Relaxed structures: Fm-3m LiI(100) on I-42d MgSiAs2(001)

2 cells of LiI(100) on 1 of MgSiAs2(001), with [010] along [100]; the film is strained by −1.2% and −1.2% in the plane and +1.0% along its normal. The learned potential PET-MAD placed the film on the substrate, for up to three pairs of terminations. DFT then relaxed up to 6 Å on each side of the interface, with the rest of the substrate held and the rest of the film rigid, and the same atoms of each slab alone.

The interface (18 As, 14 I, 14 Li, 9 Mg and 9 Si atoms), relaxed in r2SCAN+rVV10:
64
Lattice="5.9008 0 0 0 5.9008 0 0 0 57.6" pbc="T T F"
As 1.147 3.676 6.663
Mg 0.344 5.646 8.083
Si 2.47 3.303 8.361
As 4.202 4.504 9.425
As 1.698 1.444 9.521
Mg 5.837 2.935 10.775
Si 2.97 0.004 10.892
As 1.448 4.613 12.149
As 4.425 1.275 12.207
Si 0 0 13.508
Mg 2.95 2.95 13.508
As 1.262 1.475 14.842
As 4.638 4.426 14.842
Mg 2.95 0 16.176
Si 0 2.95 16.176
As 4.426 1.688 17.51
As 1.475 4.213 17.51
Mg 0 0 18.843
Si 2.95 2.95 18.843
As 1.688 1.475 20.177
As 4.213 4.426 20.177
Si 2.95 0 21.511
Mg 0 2.95 21.511
As 4.426 1.262 22.845
As 1.475 4.638 22.845
Si 0 0 24.178
Mg 2.95 2.95 24.178
As 1.276 1.476 25.485
As 4.56 4.497 25.55
Si 0.027 3 26.76
Mg 2.887 0.088 27.035
As 1.571 4.065 28.145
As 4.707 1.62 28.293
Si 2.376 2.155 29.306
Mg 5.621 5.335 29.52
As 4.348 3.102 30.185
I 5.11 5.777 32.532
Li 5.005 2.708 32.73
I 2.007 2.872 33.036
Li 2.115 5.841 33.084
I 4.976 2.839 35.916
Li 2.014 2.86 35.887
I 2.054 5.805 35.933
Li 5.01 5.786 36.051
I 2.04 2.845 38.942
Li 4.99 2.845 38.942
Li 2.04 5.796 38.942
I 4.99 5.796 38.942
Li 2.04 2.845 41.957
I 4.99 2.845 41.957
I 2.04 5.796 41.957
Li 4.99 5.796 41.957
I 2.04 2.845 44.972
Li 4.99 2.845 44.972
Li 2.04 5.796 44.972
I 4.99 5.796 44.972
I 4.998 2.847 47.909
I 2.047 5.797 47.909
Li 2.055 2.855 48.047
Li 5.005 5.805 48.047
Li 4.989 2.849 50.711
Li 2.039 5.799 50.711
I 2.04 2.845 50.991
I 4.99 5.795 50.991

The strained slab of Fm-3m LiI(100) alone (14 I and 14 Li atoms), relaxed in r2SCAN+rVV10:
28
Lattice="5.9008 0 0 0 5.9008 0 0 0 32" pbc="T T F"
I 2.023 2.844 6.96
I 4.973 5.795 6.958
Li 4.969 2.87 7.245
Li 2.037 5.821 7.231
Li 2.026 2.844 9.886
Li 4.99 5.807 9.902
I 2.026 5.799 10.05
I 4.977 2.853 10.052
I 2.02 2.845 12.994
Li 4.971 2.845 12.994
Li 2.02 5.795 12.994
I 4.971 5.795 12.994
Li 2.02 2.845 16.009
I 4.971 2.845 16.009
I 2.02 5.795 16.009
Li 4.971 5.795 16.009
I 2.02 2.845 19.023
Li 4.971 2.845 19.023
Li 2.02 5.795 19.023
I 4.971 5.795 19.023
I 4.978 2.846 21.96
I 2.028 5.797 21.96
Li 2.036 2.855 22.098
Li 4.986 5.805 22.098
Li 4.97 2.849 24.762
Li 2.02 5.799 24.762
I 2.02 2.845 25.042
I 4.971 5.795 25.042
